Relaxed crystal structures

NaCuNi3O8 (R-3m), relaxed in r2SCAN+U:
{"group": "R-3m", "cell": {"a": 5.608, "c": 17.032}, "sites": [["Na", "3a", 0, 0, 0], ["Cu", "3b", 0, 0, 0.5], ["Ni", "9d", 0.5, 0, 0.5], ["O", "6c", 0, 0, 0.2224], ["O", "18h", 0.1588, 0.8412, 0.1094]]}

NaAgNi3O8 (R-3m), relaxed in r2SCAN+U:
{"group": "R-3m", "cell": {"a": 5.787, "c": 17.206}, "sites": [["Na", "3a", 0, 0, 0], ["Ag", "3b", 0, 0, 0.5], ["Ni", "9d", 0.5, 0, 0.5], ["O", "6c", 0, 0, 0.2214], ["O", "18h", 0.1482, 0.8518, 0.1091]]}

CsCuNi3O8 (P63/mmc), relaxed in r2SCAN+U:
{"group": "P6_3/mmc", "cell": {"a": 5.62, "c": 14.539}, "sites": [["Cs", "2c", "1/3", "2/3", 0.25], ["Cu", "2a", 0, 0, 0], ["Ni", "6g", 0.5, 0, 0], ["O", "4f", "1/3", "2/3", 0.9344], ["O", "12k", 0.1739, 0.3478, 0.0667]]}

LiCuNi3O8 (R-3m), relaxed in r2SCAN+U:
{"group": "R-3m", "cell": {"a": 5.603, "c": 14.639}, "sites": [["Li", "3a", 0, 0, 0], ["Cu", "3b", 0, 0, 0.5], ["Ni", "9d", 0.5, 0, 0.5], ["O", "6c", 0, 0, 0.2315], ["O", "18h", 0.158, 0.842, 0.0998]]}

LiCa2CuNi6O16 (P1), relaxed in r2SCAN+U:
{"group": "P1", "cell": {"a": 5.62, "b": 9.701, "c": 11.68, "alpha": 82.51, "beta": 76.5, "gamma": 89.47}, "sites": [["Li", "1a", 0, 0, 0], ["Li", "1a", 0.4984, 0.5061, 0.9985], ["Ca", "1a", 0.1462, 0.388, 0.7467], ["Ca", "1a", 0.3801, 0.1337, 0.2312], ["Ca", "1a", 0.6289, 0.8759, 0.7549], ["Ca", "1a", 0.8849, 0.6317, 0.2314], ["Cu", "1a", 0.2633, 0.7565, 0.4915], ["Cu", "1a", 0.7553, 0.2573, 0.4922], ["Ni", "1a", 0.0069, 0.5051, 0.9926], ["Ni", "1a", 0.0086, 0.0066, 0.4926], ["Ni", "1a", 0.0095, 0.5069, 0.4915], ["Ni", "1a", 0.2539, 0.2561, 0.4916], ["Ni", "1a", 0.254, 0.2559, 0.9926], ["Ni", "1a", 0.2547, 0.7547, 0.9932], ["Ni", "1a", 0.5034, 0.0048, 0.9932], ["Ni", "1a", 0.509, 0.0067, 0.4923], ["Ni", "1a", 0.5102, 0.5071, 0.4909], ["Ni", "1a", 0.7498, 0.2538, 0.9951], ["Ni", "1a", 0.7554, 0.7548, 0.9932], ["Ni", "1a", 0.7645, 0.7574, 0.4923], ["O", "1a", 0.0438, 0.6835, 0.4037], ["O", "1a", 0.0472, 0.6847, 0.9081], ["O", "1a", 0.0476, 0.2049, 0.9007], ["O", "1a", 0.0581, 0.182, 0.405], ["O", "1a", 0.1942, 0.5787, 0.0822], ["O", "1a", 0.217, 0.0748, 0.5778], ["O", "1a", 0.2187, 0.5685, 0.577], ["O", "1a", 0.2229, 0.0799, 0.0813], ["O", "1a", 0.2815, 0.4276, 0.4016], ["O", "1a", 0.289, 0.4318, 0.9038], ["O", "1a", 0.302, 0.9457, 0.4048], ["O", "1a", 0.315, 0.9312, 0.9034], ["O", "1a", 0.4486, 0.3255, 0.5791], ["O", "1a", 0.4587, 0.3138, 0.0822], ["O", "1a", 0.4632, 0.825, 0.0777], ["O", "1a", 0.4812, 0.8306, 0.5795], ["O", "1a", 0.5368, 0.1825, 0.4046], ["O", "1a", 0.5448, 0.1851, 0.9088], ["O", "1a", 0.5512, 0.6959, 0.9032], ["O", "1a", 0.5711, 0.6885, 0.4039], ["O", "1a", 0.6942, 0.0799, 0.083], ["O", "1a", 0.7152, 0.0676, 0.58], ["O", "1a", 0.7265, 0.5783, 0.0811], ["O", "1a", 0.7371, 0.5856, 0.5816], ["O", "1a", 0.7838, 0.9315, 0.9048], ["O", "1a", 0.8013, 0.939, 0.4068], ["O", "1a", 0.8017, 0.4455, 0.4055], ["O", "1a", 0.825, 0.4271, 0.9011], ["O", "1a", 0.9592, 0.8312, 0.5798], ["O", "1a", 0.9606, 0.8128, 0.0835], ["O", "1a", 0.9626, 0.3252, 0.0786], ["O", "1a", 0.975, 0.3306, 0.5799]]}

NaCuNi3O8 (R-3m), no spin, relaxed in r2SCAN+U:
{"group": "R-3m", "cell": {"a": 5.608, "c": 17.157}, "sites": [["Na", "3a", 0, 0, 0], ["Cu", "3b", 0, 0, 0.5], ["Ni", "9d", 0.5, 0, 0.5], ["O", "6c", 0, 0, 0.2223], ["O", "18h", 0.1576, 0.8424, 0.1098]]}

NaCuNi3O8 (R-3m), relaxed in HSE06:
{"group": "R-3m", "cell": {"a": 5.583, "c": 17.215}, "sites": [["Na", "3a", 0, 0, 0], ["Cu", "3b", 0, 0, 0.5], ["Ni", "9d", 0.5, 0, 0.5], ["O", "6c", 0, 0, 0.221], ["O", "18h", 0.1585, 0.8415, 0.1107]]}

NaCuNi3O8 (P63/mmc), relaxed in r2SCAN+U:
{"group": "P6_3/mmc", "cell": {"a": 5.606, "c": 11.404}, "sites": [["Na", "2c", "1/3", "2/3", 0.25], ["Cu", "2a", 0, 0, 0], ["Ni", "6g", 0.5, 0, 0], ["O", "4f", "1/3", "2/3", 0.9167], ["O", "12k", 0.1745, 0.349, 0.0856]]}

NaCuNi3O8 (P21/m), relaxed in r2SCAN+U:
{"group": "P2_1/m", "cell": {"a": 10.077, "b": 5.495, "c": 5.937, "beta": 97.17}, "sites": [["Cu", "2a", 0, 0, 0], ["Ni", "2b", 0.5, 0, 0], ["Ni", "2e", 0.2651, 0.25, 0.0457], ["Ni", "2e", 0.7335, 0.25, 0.9493], ["Na", "2e", 0.3213, 0.25, 0.5332], ["O", "4f", 0.2224, 0.0024, 0.2285], ["O", "4f", 0.677, 0.0004, 0.1338], ["O", "2e", 0.4444, 0.25, 0.178], ["O", "2e", 0.5525, 0.25, 0.8206], ["O", "2e", 0.9035, 0.25, 0.1044], ["O", "2e", 0.0953, 0.25, 0.8903]]}
